Relaxed structures: Cmcm YSi(010) on P63/mmc Ti(0001)

4 cells of YSi(010) on 9 of Ti(0001), with [102] along [11-20]; the film is strained by +2.8% and −0.8% in the plane and −0.2% along its normal. The learned potential PET-MAD placed the film on the substrate, for up to three pairs of terminations. DFT then relaxed up to 6 Å on each side of the interface, with the rest of the substrate held and the rest of the film rigid, and the same atoms of each slab alone.

The interface (24 Si, 45 Ti and 24 Y atoms), relaxed in r2SCAN+rVV10:
93
Lattice="8.79 0 0 -4.395 7.6124 0 0 0 38.4" pbc="T T F"
Ti 1.456 0.847 6.802
Ti 4.386 0.847 6.802
Ti 7.316 0.847 6.802
Ti -0.009 3.385 6.802
Ti 2.921 3.385 6.802
Ti 5.851 3.385 6.802
Ti -1.474 5.922 6.802
Ti 1.456 5.922 6.802
Ti 4.386 5.922 6.802
Ti 0 1.69 8.973
Ti 2.93 1.69 8.973
Ti 5.86 1.69 8.973
Ti -1.465 4.228 8.973
Ti 1.465 4.228 8.973
Ti 4.395 4.228 8.973
Ti -2.93 6.765 8.973
Ti 0 6.765 8.973
Ti 2.93 6.765 8.973
Ti 1.465 0.846 11.333
Ti 4.395 0.846 11.333
Ti 7.325 0.846 11.333
Ti 0 3.383 11.333
Ti 2.93 3.383 11.333
Ti 5.86 3.383 11.333
Ti -1.465 5.921 11.333
Ti 1.465 5.921 11.333
Ti 4.395 5.921 11.333
Ti 5.873 1.521 13.613
Ti 3.088 1.779 13.559
Ti 1.448 4.083 13.589
Ti -1.312 4.301 13.614
Ti -2.928 6.586 13.558
Ti 3.046 6.852 13.589
Ti -0.158 1.781 13.723
Ti 4.234 4.321 13.675
Ti -0.171 6.864 13.803
Ti 1.599 0.767 15.457
Ti 5.89 3.364 15.539
Ti 1.552 5.868 15.674
Ti 2.656 3.3 15.906
Ti 4.33 6.197 15.905
Ti 7.061 0.782 16.198
Ti 4.287 1.216 16.173
Ti -0.079 3.641 16.199
Ti -1.842 5.827 16.173
Y 1.083 1.063 18.232
Y 6.456 3.036 18.347
Y 3.254 4.885 18.396
Y -0.014 6.772 18.357
Si 7.093 0.161 18.894
Si 3.791 2.001 18.92
Si 0.475 3.922 18.894
Si -2.77 5.862 18.92
Si 2.123 2.957 20.497
Si 4.358 6.829 20.497
Si 5.457 1.084 20.577
Si -1.143 4.877 20.577
Y 2.708 0.125 21.23
Y -0.599 2.034 21.231
Y 4.883 3.944 21.216
Y 1.608 5.835 21.212
Y 5.448 1.08 23.518
Y 2.152 2.983 23.518
Y -1.144 4.886 23.518
Y 4.349 6.789 23.518
Si 2.703 0.129 24.186
Si -0.594 2.032 24.186
Si 4.9 3.935 24.186
Si 1.604 5.838 24.186
Si 1.054 1.082 25.791
Si 6.548 2.985 25.791
Si 3.251 4.888 25.791
Si -0.045 6.791 25.791
Y 7.097 0.129 26.459
Y 3.801 2.032 26.459
Y 0.504 3.935 26.459
Y -2.792 5.838 26.459
Y 1.052 1.08 28.757
Y 6.545 2.983 28.757
Y 3.249 4.886 28.757
Y -0.047 6.789 28.757
Si 7.094 0.132 29.453
Si 3.798 2.035 29.453
Si 0.501 3.938 29.453
Si -2.795 5.841 29.453
Si 5.447 1.085 31.033
Si 2.151 2.988 31.033
Si -1.146 4.891 31.033
Si 4.348 6.795 31.033
Y 2.698 0.134 31.609
Y -0.598 2.037 31.609
Y 4.896 3.94 31.609
Y 1.6 5.843 31.609

The strained slab of Cmcm YSi(010) alone (24 Si and 24 Y atoms), relaxed in r2SCAN+rVV10:
48
Lattice="8.79 0 0 -4.395 7.6124 0 0 0 26.88" pbc="T T F"
Y 1.052 1.079 6.822
Y 6.545 2.982 6.822
Y 3.249 4.885 6.822
Y -0.047 6.788 6.822
Si 7.095 0.128 7.391
Si 3.799 2.031 7.391
Si 0.503 3.934 7.391
Si -2.794 5.837 7.391
Si 5.447 1.079 8.995
Si 2.15 2.982 8.995
Si -1.146 4.885 8.995
Si 4.348 6.788 8.995
Y 2.7 0.127 9.668
Y -0.596 2.03 9.668
Y 4.897 3.933 9.668
Y 1.601 5.836 9.668
Y 5.447 1.078 11.97
Y 2.151 2.981 11.97
Y -1.145 4.884 11.97
Y 4.348 6.787 11.97
Si 2.701 0.127 12.638
Si -0.595 2.03 12.638
Si 4.899 3.933 12.638
Si 1.603 5.836 12.638
Si 1.053 1.08 14.243
Si 6.547 2.983 14.243
Si 3.25 4.886 14.243
Si -0.046 6.789 14.243
Y 7.096 0.127 14.911
Y 3.8 2.03 14.911
Y 0.503 3.933 14.911
Y -2.793 5.836 14.911
Y 1.051 1.077 17.209
Y 6.544 2.981 17.209
Y 3.248 4.884 17.209
Y -0.048 6.787 17.209
Si 7.093 0.13 17.905
Si 3.797 2.033 17.905
Si 0.5 3.936 17.905
Si -2.796 5.839 17.905
Si 5.446 1.083 19.486
Si 2.15 2.986 19.486
Si -1.147 4.889 19.486
Si 4.347 6.792 19.486
Y 2.697 0.131 20.061
Y -0.599 2.034 20.061
Y 4.895 3.938 20.061
Y 1.599 5.841 20.061
